Relaxed structures from a DFT study of a free-standing (100) film of 6 cation layers cut from polar orthorhombic (Pca21) HfO2; polar axis c, 1×2 cell, bare, doped with 2 Y for Hf and 1 O vacancy per 51 Å² cell

They can include metastable forms, forms that only their symmetry keeps from distorting, and reference structures, such as a clean host or a free molecule. Many lattices were held, and may come from another functional. Learned potentials proposed many of the starting structures, and made any amorphous part.

A film (22 Hf, 47 O and 2 Y atoms), relaxed in r2SCAN+rVV10:
71
Lattice="5.0147 0 0 0 10.0762 0 0 0 29.3" pbc="T T F"
O 2.458 2.405 7
O 2.464 7.452 6.997
O 0.009 0.064 7.198
O 0.013 5.105 7.186
Hf 1.274 3.688 7.931
Hf 1.277 8.726 7.937
Hf 3.697 1.239 8.116
Hf 3.701 6.278 8.108
O 4.77 2.795 8.804
O 4.776 7.83 8.812
O 2.389 4.952 9.035
O 2.384 9.991 9.052
O 2.361 2.449 9.587
O 2.365 7.488 9.58
O 4.74 0.358 9.92
O 4.745 5.389 9.904
Hf 3.681 3.714 10.511
Hf 3.679 8.752 10.517
Hf 1.295 1.214 10.834
Hf 1.293 6.254 10.822
O 0.291 2.941 11.419
O 0.291 7.982 11.426
O 2.647 4.977 11.795
O 2.651 10.014 11.819
O 2.669 7.506 12.14
O 2.667 2.464 12.155
O 0.301 0.452 12.594
O 0.298 5.484 12.571
Hf 1.316 3.716 13.141
Hf 1.321 8.757 13.146
Hf 3.66 1.207 13.479
Hf 3.664 6.247 13.456
O 4.665 2.981 14.028
O 4.672 8.021 14.038
O 2.318 4.982 14.457
O 2.31 10.021 14.504
O 2.307 7.506 14.729
O 2.294 2.461 14.761
O 4.669 0.479 15.232
O 4.672 5.501 15.193
Hf 3.668 3.715 15.754
Hf 3.67 8.771 15.767
Hf 1.313 1.198 16.133
Hf 1.302 6.26 16.07
O 0.319 2.977 16.667
O 0.312 8.028 16.667
O 2.668 5.005 17.043
O 2.684 10.039 17.154
O 2.689 7.535 17.325
O 2.727 2.473 17.387
O 0.298 5.45 17.809
O 0.294 0.484 17.892
Hf 1.354 3.715 18.352
Hf 1.38 8.814 18.43
Hf 3.669 6.283 18.614
Hf 3.628 1.195 18.832
O 4.832 7.906 19.315
O 4.893 2.885 19.513
O 2.314 5.059 19.564
O 2.237 10.072 19.802
O 2.4 7.497 19.925
O 2.44 2.61 19.998
O 4.594 5.573 20.503
O 4.535 0.43 20.57
Hf 3.56 3.955 21.084
Hf 1.282 6.314 21.128
Y 3.855 8.635 21.114
Y 0.963 1.688 21.245
O 0.612 7.869 22.121
O 2.253 4.978 22.198
O 4.555 2.833 22.303

A film (22 Hf, 47 O and 2 Y atoms), relaxed in r2SCAN+rVV10:
71
Lattice="5.0147 0 0 0 10.0762 0 0 0 29.3" pbc="T T F"
O 2.46 2.437 6.976
O 2.477 7.504 6.998
O 0.011 0.098 7.185
O 0.022 5.151 7.164
Hf 1.28 3.728 7.906
Hf 1.281 8.772 7.933
Hf 3.7 1.28 8.097
Hf 3.717 6.319 8.097
O 4.773 2.836 8.78
O 4.794 7.866 8.823
O 2.408 4.989 8.993
O 2.391 10.035 9.045
O 2.359 2.492 9.561
O 2.379 7.53 9.59
O 4.748 0.397 9.905
O 4.761 5.424 9.882
Hf 3.678 3.759 10.487
Hf 3.684 8.804 10.516
Hf 1.301 1.261 10.817
Hf 1.28 6.311 10.816
O 0.288 2.978 11.403
O 0.279 8.027 11.448
O 2.63 5.028 11.745
O 2.654 10.065 11.807
O 2.683 2.516 12.119
O 2.662 7.56 12.172
O 0.304 0.496 12.584
O 0.281 5.525 12.556
Hf 1.322 3.773 13.105
Hf 1.325 8.813 13.16
Hf 3.668 1.266 13.459
Hf 3.686 6.32 13.467
O 4.674 3.033 14.038
O 4.71 8.061 14.087
O 2.361 5.034 14.392
O 2.325 10.073 14.479
O 2.261 2.529 14.685
O 2.336 7.554 14.809
O 4.67 0.505 15.216
O 4.715 5.576 15.209
Hf 3.619 3.84 15.69
Hf 3.7 8.803 15.824
Hf 1.33 1.228 16.046
Hf 1.247 6.435 16.187
O 0.113 2.88 16.762
O 0.337 8.164 16.78
O 2.589 5.107 17.039
O 2.748 0.079 17.07
O 2.612 2.614 17.167
O 2.719 7.648 17.518
O 0.171 5.467 17.816
O 0.506 0.577 17.926
Hf 1.308 3.797 18.288
Hf 3.796 1.502 18.423
Hf 1.587 9.06 18.699
Hf 3.649 6.325 18.797
O 0.111 7.735 19.438
O 4.878 2.922 19.521
O 3.177 0.007 19.575
O 2.216 5.098 19.581
O 2.358 2.527 19.676
O 2.614 7.664 20.225
O 4.419 5.462 20.649
O 0.762 10.019 20.556
Hf 3.421 3.763 20.941
Hf 4.242 8.774 20.89
Y 1.007 1.917 21.396
Y 1.242 6.235 21.379
O 4.026 2.209 22.023
O 1.755 4.076 22
O 5.007 7.741 22.324

A film (22 Hf, 47 O and 2 Y atoms), relaxed in r2SCAN+rVV10:
71
Lattice="5.0147 0 0 0 10.0762 0 0 0 29.4" pbc="T T F"
O 2.543 2.435 7.019
O 2.544 7.471 7.026
O 0.092 0.09 7.218
O 0.093 5.13 7.224
Hf 1.359 3.711 7.959
Hf 1.357 8.75 7.959
Hf 3.779 1.264 8.136
Hf 3.78 6.302 8.143
O 4.851 2.82 8.83
O 4.854 7.859 8.832
O 2.464 4.977 9.076
O 2.464 10.016 9.07
O 2.441 2.475 9.6
O 2.445 7.512 9.612
O 4.817 0.384 9.939
O 4.818 5.424 9.948
Hf 3.76 3.734 10.539
Hf 3.767 8.773 10.54
Hf 1.38 1.235 10.847
Hf 1.38 6.274 10.858
O 0.38 2.97 11.441
O 0.384 8.01 11.443
O 2.735 4.996 11.842
O 2.736 10.035 11.829
O 2.758 2.485 12.151
O 2.762 7.523 12.177
O 0.39 0.476 12.609
O 0.389 5.52 12.62
Hf 1.402 3.737 13.16
Hf 1.41 8.774 13.168
Hf 3.745 1.229 13.481
Hf 3.75 6.269 13.507
O 4.732 3.022 14.043
O 4.756 8.047 14.057
O 2.394 5.006 14.523
O 2.403 10.038 14.493
O 2.355 2.484 14.72
O 2.386 7.522 14.779
O 4.742 0.5 15.246
O 4.755 5.558 15.27
Hf 3.726 3.762 15.763
Hf 3.767 8.762 15.789
Hf 1.398 1.227 16.09
Hf 1.409 6.279 16.169
O 0.367 2.998 16.675
O 0.457 8.095 16.699
O 2.764 10.059 17.069
O 2.762 2.517 17.248
O 2.752 5.011 17.185
O 2.874 7.519 17.4
O 0.394 5.621 17.93
O 0.435 0.479 17.951
Hf 1.384 3.786 18.398
Hf 1.516 8.769 18.388
Hf 3.753 1.359 18.589
Hf 3.72 6.213 18.928
O 4.729 3.05 19.285
O 2.547 0.025 19.585
O 0.012 8.059 19.622
O 2.264 2.415 19.72
O 2.298 5.002 19.831
O 2.565 7.632 19.976
O 4.617 5.501 20.682
O 4.515 0.893 20.926
Y 3.553 3.623 21.068
Hf 3.707 9.013 21.103
Hf 1.475 1.151 21.169
Y 1.044 6.864 21.348
O 2.004 9.505 22.029
O 1.965 2.652 22.278
O 4.497 7.821 22.381

A film (22 Hf, 47 O and 2 Y atoms), relaxed in r2SCAN+rVV10:
71
Lattice="5.0147 0 0 0 10.0762 0 0 0 29.5" pbc="T T F"
O 2.679 1.627 7.001
O 2.682 6.672 6.984
O 0.207 4.347 7.226
O 0.207 9.391 7.239
Hf 1.423 2.865 7.904
Hf 1.429 7.903 7.899
Hf 3.897 5.531 8.136
Hf 3.898 0.495 8.152
O 2.667 4.085 8.748
O 2.665 9.125 8.758
O 4.987 2.04 9.072
O 4.988 7.078 9.063
O 2.459 1.678 9.618
O 2.462 6.713 9.591
O 4.787 4.705 9.974
O 4.786 9.748 10
Hf 3.585 3.142 10.514
Hf 3.579 8.176 10.507
Hf 1.067 0.889 10.909
Hf 1.069 5.922 10.883
O 2.286 4.376 11.386
O 2.297 9.426 11.405
O 0.011 2.447 11.846
O 0.015 7.488 11.838
O 2.55 2.003 12.244
O 2.546 7.04 12.195
O 0.255 0.079 12.729
O 0.246 5.101 12.675
Hf 1.459 3.528 13.174
Hf 1.473 8.565 13.165
Hf 3.967 1.321 13.609
Hf 3.97 6.352 13.558
O 2.763 4.776 14.025
O 2.755 9.827 14.071
O 0.02 2.863 14.549
O 0.016 7.913 14.537
O 2.495 7.437 14.817
O 2.482 2.407 14.902
O 4.785 5.522 15.327
O 4.768 0.511 15.451
Hf 3.57 3.96 15.83
Hf 3.573 8.972 15.821
Hf 1.076 6.754 16.217
Hf 1.065 1.757 16.304
O 2.261 5.183 16.683
O 2.301 0.19 16.754
O 4.976 3.272 17.222
O 0.043 8.342 17.206
O 2.586 7.848 17.431
O 2.512 2.85 17.555
O 0.227 5.907 17.945
O 0.325 0.977 18.27
Hf 1.52 9.357 18.471
Hf 1.437 4.385 18.552
Hf 3.896 2.234 18.942
Hf 4.031 7.203 18.869
O 2.76 5.673 19.317
O 2.661 0.644 19.503
O 0.047 8.842 19.826
O 0.086 3.553 19.891
O 2.547 8.2 20.052
O 2.531 3.283 20.193
O 4.981 6.399 20.548
Y 1.382 1.668 21.05
Y 3.557 4.963 21.199
O 4.297 1.413 21.293
Hf 3.689 9.574 21.257
Hf 1.152 7.66 21.584
O 1.85 9.793 22.002
O 2.137 6.133 22.3
O 4.553 8.367 22.516

A film (22 Hf, 47 O and 2 Y atoms), relaxed in r2SCAN+rVV10:
71
Lattice="5.0147 0 0 0 10.0762 0 0 0 29.3" pbc="T T F"
O 2.486 2.373 7.007
O 2.488 7.418 7.004
O 0.038 0.034 7.204
O 0.037 5.071 7.195
Hf 1.3 3.655 7.938
Hf 1.304 8.694 7.943
Hf 3.726 1.207 8.123
Hf 3.726 6.245 8.117
O 4.796 2.765 8.815
O 4.801 7.798 8.817
O 2.412 4.92 9.043
O 2.413 9.96 9.056
O 2.385 2.419 9.593
O 2.389 7.456 9.588
O 4.769 0.327 9.928
O 4.765 5.362 9.915
Hf 3.703 3.683 10.522
Hf 3.703 8.724 10.523
Hf 1.327 1.183 10.841
Hf 1.312 6.229 10.831
O 0.318 2.911 11.43
O 0.318 7.961 11.43
O 2.662 4.946 11.803
O 2.677 9.984 11.819
O 2.706 2.432 12.158
O 2.689 7.476 12.15
O 0.334 0.435 12.609
O 0.31 5.456 12.581
Hf 1.337 3.687 13.138
Hf 1.347 8.736 13.154
Hf 3.707 1.192 13.502
Hf 3.685 6.225 13.465
O 4.691 7.996 14.028
O 4.685 2.973 14.061
O 2.313 4.976 14.468
O 2.364 9.997 14.498
O 2.295 2.453 14.731
O 2.303 7.482 14.739
O 4.668 5.511 15.233
O 4.726 0.448 15.277
Hf 3.631 3.74 15.748
Hf 3.68 8.705 15.773
Hf 1.395 1.173 16.129
Hf 1.315 6.269 16.109
O 0.318 8.012 16.69
O 0.15 2.896 16.788
O 2.619 4.997 17.102
O 2.834 9.994 17.105
O 2.595 2.588 17.257
O 2.737 7.448 17.37
O 0.25 5.457 17.868
O 0.768 0.715 18.058
Hf 1.301 3.732 18.378
Y 3.814 1.368 18.536
Y 1.31 8.76 18.503
Hf 3.632 6.221 18.737
O 4.62 7.856 19.48
O 4.931 2.928 19.65
O 2.267 5.016 19.689
O 2.396 2.468 20.091
O 2.317 7.539 20.286
O 4.65 0.223 20.361
O 4.622 5.379 20.557
Hf 0.929 1.501 21.115
Hf 3.554 3.811 21.184
Hf 3.764 8.71 21.167
Hf 1.176 6.241 21.341
O 2.211 10.068 21.536
O 4.763 2.614 22.248
O 5.002 7.619 22.247
O 2.27 4.911 22.296

A film (22 Hf, 47 O and 2 Y atoms), relaxed in r2SCAN+rVV10:
71
Lattice="5.0147 0 0 0 10.0762 0 0 0 29.4" pbc="T T F"
O 2.459 2.398 7
O 2.457 7.428 6.992
O 0.008 0.051 7.187
O 0.006 5.083 7.192
Hf 1.271 3.672 7.937
Hf 1.274 8.71 7.926
Hf 3.698 1.222 8.109
Hf 3.694 6.26 8.108
O 4.77 2.775 8.813
O 4.771 7.813 8.796
O 2.38 4.938 9.049
O 2.384 9.974 9.034
O 2.356 2.435 9.585
O 2.363 7.47 9.575
O 4.739 0.336 9.904
O 4.738 5.374 9.911
Hf 3.675 3.695 10.516
Hf 3.682 8.731 10.507
Hf 1.289 1.195 10.823
Hf 1.298 6.231 10.82
O 0.277 2.915 11.436
O 0.303 7.965 11.402
O 2.647 4.953 11.812
O 2.644 9.994 11.788
O 2.662 2.447 12.148
O 2.68 7.479 12.14
O 0.29 0.424 12.576
O 0.297 5.463 12.573
Hf 1.305 3.695 13.146
Hf 1.329 8.739 13.125
Hf 3.666 1.198 13.466
Hf 3.667 6.211 13.466
O 4.693 7.976 14.011
O 4.66 2.963 14.071
O 2.296 4.972 14.483
O 2.321 10.009 14.452
O 2.253 2.458 14.728
O 2.319 7.494 14.73
O 4.664 0.457 15.219
O 4.67 5.47 15.219
Hf 3.681 8.747 15.722
Hf 3.614 3.681 15.783
Hf 1.317 1.195 16.123
Hf 1.312 6.251 16.063
O 0.33 8.057 16.635
O 0.108 2.852 16.854
O 2.678 9.951 17.05
O 2.697 5.021 17.111
O 2.601 2.474 17.288
O 2.683 7.497 17.394
O 0.329 5.643 17.806
O 0.484 0.437 17.902
Hf 1.322 8.736 18.403
Y 1.333 3.819 18.473
Y 3.657 1.131 18.623
Hf 3.695 6.287 18.675
O 4.722 7.933 19.342
O 2.579 5.014 19.807
O 2.332 9.935 19.767
O 2.34 7.468 20.174
O 2.549 2.459 20.265
O 4.99 4.972 20.301
O 4.811 0.224 20.577
Hf 3.692 8.759 21.14
Hf 1.405 1.055 21.293
Hf 3.612 3.869 21.295
Hf 1.273 6.158 21.264
O 0.094 2.618 21.792
O 4.91 7.401 22.008
O 2.482 9.873 22.348
O 2.441 5.025 22.408

A film (22 Hf, 47 O and 2 Y atoms), relaxed in r2SCAN+rVV10:
71
Lattice="5.0147 0 0 0 10.0762 0 0 0 29.3" pbc="T T F"
O 2.478 2.379 7.004
O 2.483 7.426 6.989
O 0.03 0.039 7.198
O 0.031 5.076 7.179
Hf 1.292 3.663 7.93
Hf 1.298 8.699 7.933
Hf 3.719 1.212 8.118
Hf 3.721 6.251 8.1
O 4.791 2.768 8.806
O 4.795 7.802 8.806
O 2.407 4.928 9.032
O 2.406 9.965 9.05
O 2.381 2.424 9.592
O 2.381 7.464 9.568
O 4.762 0.331 9.923
O 4.764 5.36 9.894
Hf 3.704 3.687 10.512
Hf 3.694 8.725 10.513
Hf 1.319 1.186 10.837
Hf 1.314 6.226 10.81
O 0.312 2.911 11.425
O 0.31 7.955 11.423
O 2.662 4.948 11.787
O 2.668 9.985 11.817
O 2.693 7.479 12.119
O 2.7 2.435 12.164
O 0.32 0.431 12.602
O 0.309 5.451 12.552
Hf 1.335 3.69 13.133
Hf 1.339 8.73 13.132
Hf 3.689 6.224 13.445
Hf 3.701 1.193 13.503
O 4.688 7.997 14.041
O 4.709 2.944 14.068
O 2.324 4.973 14.441
O 2.334 10.009 14.505
O 2.286 7.493 14.68
O 2.306 2.457 14.752
O 4.687 5.469 15.173
O 4.705 0.445 15.28
Hf 3.629 8.74 15.739
Hf 3.661 3.713 15.769
Hf 1.345 6.207 16.053
Hf 1.37 1.202 16.15
O 0.214 7.963 16.748
O 0.107 2.803 16.863
O 2.694 4.998 17.031
O 2.596 7.543 17.232
O 2.793 10.006 17.164
O 2.542 2.575 17.307
O 0.388 5.441 17.753
O 0.649 0.485 18.01
Hf 1.288 8.72 18.305
Hf 1.37 3.84 18.442
Y 3.856 1.466 18.603
Y 3.728 6.363 18.68
O 4.779 8.162 19.462
O 4.979 3.035 19.66
O 2.273 5.124 19.745
O 2.323 7.852 20.106
O 2.446 2.579 20.168
O 4.65 0.483 20.496
O 4.724 5.52 20.602
Hf 3.591 4.021 21.224
Hf 3.776 8.928 21.161
Hf 0.987 1.672 21.255
Hf 1.253 6.471 21.284
O 2.246 0.156 21.719
O 0.007 7.811 22.188
O 4.832 2.871 22.308
O 2.373 5.222 22.311

A film (22 Hf, 47 O and 2 Y atoms), relaxed in r2SCAN+rVV10:
71
Lattice="5.0147 0 0 0 10.0762 0 0 0 29.3" pbc="T T F"
O 4.892 5.315 6.993
O 2.328 7.685 6.982
O 4.931 0.313 7.131
O 2.461 2.762 7.371
Hf 1.161 9.031 7.921
Hf 1.136 4.144 7.999
Hf 3.612 6.516 7.987
Hf 3.727 1.476 8.26
O 4.771 7.929 8.726
O 2.368 0.127 9.024
O 0.042 2.836 8.957
O 2.583 5.078 9.096
O 0.085 5.375 9.597
O 2.417 7.605 9.573
O 4.846 0.262 9.753
O 2.858 2.41 10.254
Hf 3.746 8.797 10.533
Hf 4.027 4.001 10.66
Hf 1.28 1.194 10.752
Hf 1.444 6.3 10.824
O 0.34 7.981 11.372
O 0.425 2.856 11.531
O 2.697 10.072 11.745
O 2.62 4.921 11.858
O 0.072 5.491 12.229
O 2.701 7.505 12.17
O 0.414 0.397 12.477
Hf 1.343 8.779 13.159
Y 1.145 3.894 13.409
Y 3.675 1.185 13.479
Hf 3.693 6.26 13.537
O 4.21 3.217 13.878
O 4.722 8.003 14.04
O 2.407 5.119 14.65
O 2.226 9.966 14.589
O 2.369 7.517 14.805
O 2.147 2.451 14.868
O 4.861 5.403 15.092
O 4.666 0.437 15.265
Hf 3.587 3.699 15.799
Hf 3.66 8.79 15.827
Hf 1.301 1.142 16.176
Hf 1.357 6.263 16.162
O 0.226 2.941 16.667
O 0.297 8.005 16.697
O 2.673 4.977 17.159
O 2.675 9.998 17.182
O 2.588 2.433 17.511
O 2.642 7.483 17.507
O 0.262 5.455 17.824
O 0.268 0.397 17.905
Hf 1.235 3.726 18.434
Hf 1.271 8.746 18.484
Hf 3.644 1.17 18.798
Hf 3.655 6.194 18.79
O 4.716 2.852 19.375
O 4.73 7.87 19.39
O 2.32 4.923 19.705
O 2.338 9.967 19.735
O 2.381 2.379 20.286
O 2.375 7.428 20.26
O 4.748 0.242 20.505
O 4.745 5.278 20.469
Hf 3.678 3.72 21.185
Hf 3.68 8.758 21.195
Hf 1.259 1.124 21.383
Hf 1.252 6.166 21.356
O 5.011 2.556 22.105
O 5.008 7.579 22.107
O 2.444 4.898 22.294
O 2.442 9.916 22.318

A film (22 Hf, 47 O and 2 Y atoms), relaxed in r2SCAN+rVV10:
71
Lattice="5.0147 0 0 0 10.0762 0 0 0 29.3" pbc="T T F"
O 2.373 7.48 6.978
O 2.322 2.476 7.057
O 4.903 0.101 7.19
O 4.896 5.118 7.178
Hf 1.18 8.761 7.908
Hf 1.115 3.734 7.995
Hf 3.587 1.278 8.117
Hf 3.596 6.317 8.1
O 4.726 7.822 8.838
O 4.622 2.821 8.923
O 2.289 5.007 9.024
O 2.312 10.011 8.969
O 2.144 2.521 9.644
O 2.307 7.536 9.565
O 4.631 0.4 9.895
O 4.691 5.337 9.888
Hf 3.469 3.796 10.549
Hf 3.577 8.829 10.505
Hf 1.157 6.349 10.787
Hf 1.053 1.347 10.91
O 0.229 8.099 11.409
O 2.484 0.068 11.729
O 4.821 2.812 11.741
O 2.52 5.127 11.783
O 2.625 7.647 12.133
O 2.352 2.584 12.159
O 0.138 5.698 12.499
O 0.103 0.384 12.636
Hf 1.274 8.848 13.146
Hf 3.525 1.43 13.26
Y 1.123 3.949 13.366
Hf 3.616 6.467 13.462
O 4.661 8.121 14.099
O 2.314 0.191 14.42
O 4.909 2.243 14.597
O 2.542 5.161 14.597
O 2.504 2.689 14.814
O 2.175 7.628 14.758
O 4.967 5.289 15.082
Hf 3.741 3.867 15.916
Y 3.588 8.906 15.903
Hf 1.34 1.598 16.047
Hf 1.366 6.308 16.137
O 0.222 7.862 16.802
O 0.388 3.166 16.865
O 2.384 0.2 17.126
O 2.759 5.155 17.152
O 4.945 0.373 17.282
O 2.707 2.626 17.49
O 2.585 7.652 17.621
O 0.345 5.488 17.875
Hf 1.122 8.994 18.321
Hf 1.319 3.891 18.627
Hf 3.654 1.2 18.663
Hf 3.744 6.363 18.71
O 4.933 2.65 19.36
O 0.02 7.739 19.459
O 2.552 9.845 19.606
O 2.775 4.875 19.704
O 0.044 0.085 20.085
O 2.558 2.332 20.247
O 0.279 4.944 20.459
O 2.752 7.282 20.455
Hf 4.004 8.672 21.137
Hf 1.472 0.987 21.227
Hf 3.964 3.587 21.155
Hf 1.57 6.057 21.449
O 0.169 2.272 22.055
O 0.285 7.499 22.124
O 2.753 9.897 22.182
O 2.789 4.756 22.322

A film (22 Hf, 47 O and 2 Y atoms), relaxed in r2SCAN+rVV10:
71
Lattice="5.0147 0 0 0 10.0762 0 0 0 29.4" pbc="T T F"
O 2.451 2.315 7.048
O 2.457 7.345 7.007
O 0.002 5.001 7.214
O 0.006 10.053 7.237
Hf 1.256 3.59 7.974
Hf 1.275 8.62 7.953
Hf 3.691 6.181 8.128
Hf 3.69 1.142 8.156
O 4.762 7.737 8.839
O 4.752 2.704 8.87
O 2.388 4.851 9.057
O 2.397 9.877 9.05
O 2.325 2.35 9.642
O 2.342 7.391 9.582
O 4.742 5.29 9.926
O 4.733 0.275 9.969
Hf 3.655 3.63 10.543
Hf 3.653 8.667 10.529
Hf 1.268 6.181 10.846
Hf 1.24 1.161 10.914
O 0.237 2.863 11.526
O 0.278 7.909 11.457
O 2.636 4.915 11.811
O 2.612 9.953 11.831
O 2.699 7.443 12.113
O 2.659 2.411 12.199
O 0.285 5.41 12.598
O 0.249 0.378 12.699
Hf 1.362 8.686 13.14
Hf 1.329 3.676 13.196
Hf 3.644 6.178 13.478
Hf 3.613 1.176 13.565
O 4.775 7.92 14.145
O 4.88 2.769 14.306
O 2.302 4.96 14.465
O 2.204 9.973 14.523
O 2.391 7.509 14.648
O 2.439 2.551 14.725
O 4.589 5.434 15.207
O 4.281 0.488 15.472
Hf 3.723 8.682 15.711
Hf 3.637 3.79 15.859
Y 1.131 1.402 15.998
Y 1.281 6.334 16.126
O 0.332 8.248 16.801
O 0.087 3.076 17.089
O 2.74 5.049 17.25
O 2.612 2.472 17.502
O 2.756 7.808 17.465
O 0.437 0.542 17.942
O 0.287 5.583 18.042
Hf 1.421 3.91 18.535
Hf 1.278 8.895 18.553
Hf 3.985 1.615 18.781
Hf 3.691 6.427 18.814
O 2.807 0.036 19.184
O 4.815 8.006 19.537
O 0.035 3.045 19.782
O 2.347 5.239 19.799
O 2.539 2.705 20.277
O 2.347 7.799 20.256
O 4.957 0.524 20.492
O 4.686 5.605 20.635
Hf 3.669 9.178 21.089
Hf 1.101 1.784 21.408
Hf 3.578 4.154 21.375
Hf 1.14 6.643 21.399
O 2.395 0.365 22.014
O 4.915 8.014 22.176
O 4.856 2.975 22.393
O 2.281 5.311 22.379

A film (22 Hf, 47 O and 2 Y atoms), relaxed in r2SCAN+rVV10:
71
Lattice="5.0147 0 0 0 10.0762 0 0 0 29.5" pbc="T T F"
O 4.912 5.752 7.022
O 4.782 0.452 7.158
O 2.243 2.854 7.218
O 2.345 8.029 7.387
Hf 1.073 4.398 7.894
Hf 1.038 9.382 8.137
Hf 3.558 1.722 8.188
Hf 3.673 6.796 8.222
O 4.796 3.178 8.728
O 2.62 5.216 8.872
O 2.476 0.219 9.226
O 4.934 8.118 9.177
O 0.091 5.555 9.604
O 4.984 0.544 9.745
O 2.622 2.616 9.954
O 2.585 7.676 10.132
Hf 3.842 4.164 10.466
Hf 3.783 9.266 10.721
Hf 1.339 1.441 10.976
Hf 1.139 6.634 10.99
O 0.139 2.972 11.427
O 2.389 5.087 11.645
O 4.669 7.818 11.885
O 2.333 9.975 11.994
O 4.872 5.263 12.103
O 4.803 0.4 12.329
O 2.3 2.426 12.639
O 1.839 7.153 13.018
Hf 1.079 3.982 13.14
Hf 3.646 6.315 13.294
Y 0.9 9.017 13.549
Hf 3.512 1.243 13.697
O 4.805 2.772 14.098
O 2.562 4.912 14.371
O 4.063 7.764 14.609
O 0.015 5.23 14.688
O 2.449 9.944 14.866
O 4.927 0.353 15.162
O 2.595 2.381 15.304
Hf 3.913 3.836 15.737
Y 1.494 6.2 15.989
Hf 3.938 8.982 16.239
Hf 1.409 1.176 16.387
O 0.717 8.13 16.585
O 0.215 2.801 16.842
O 2.759 4.801 17.155
O 2.665 10.007 17.435
O 2.918 7.443 17.508
O 0.248 5.359 17.608
O 0.127 0.111 17.886
O 2.405 2.252 18.032
Hf 1.185 3.752 18.528
Hf 1.419 8.601 18.535
Hf 3.745 6.03 18.767
Hf 3.679 1.054 19.045
O 4.89 7.666 19.381
O 4.9 2.61 19.555
O 2.524 4.702 19.748
O 2.379 9.784 19.913
O 2.516 7.234 20.233
O 0.005 5.015 20.304
O 4.858 0.038 20.669
O 2.694 2.08 20.76
Hf 3.939 3.523 21.321
Hf 1.441 5.953 21.341
Hf 3.813 8.522 21.265
Hf 1.412 0.85 21.61
O 0.124 7.288 22.103
O 0.238 2.395 22.292
O 2.713 4.817 22.327
O 2.57 9.553 22.478
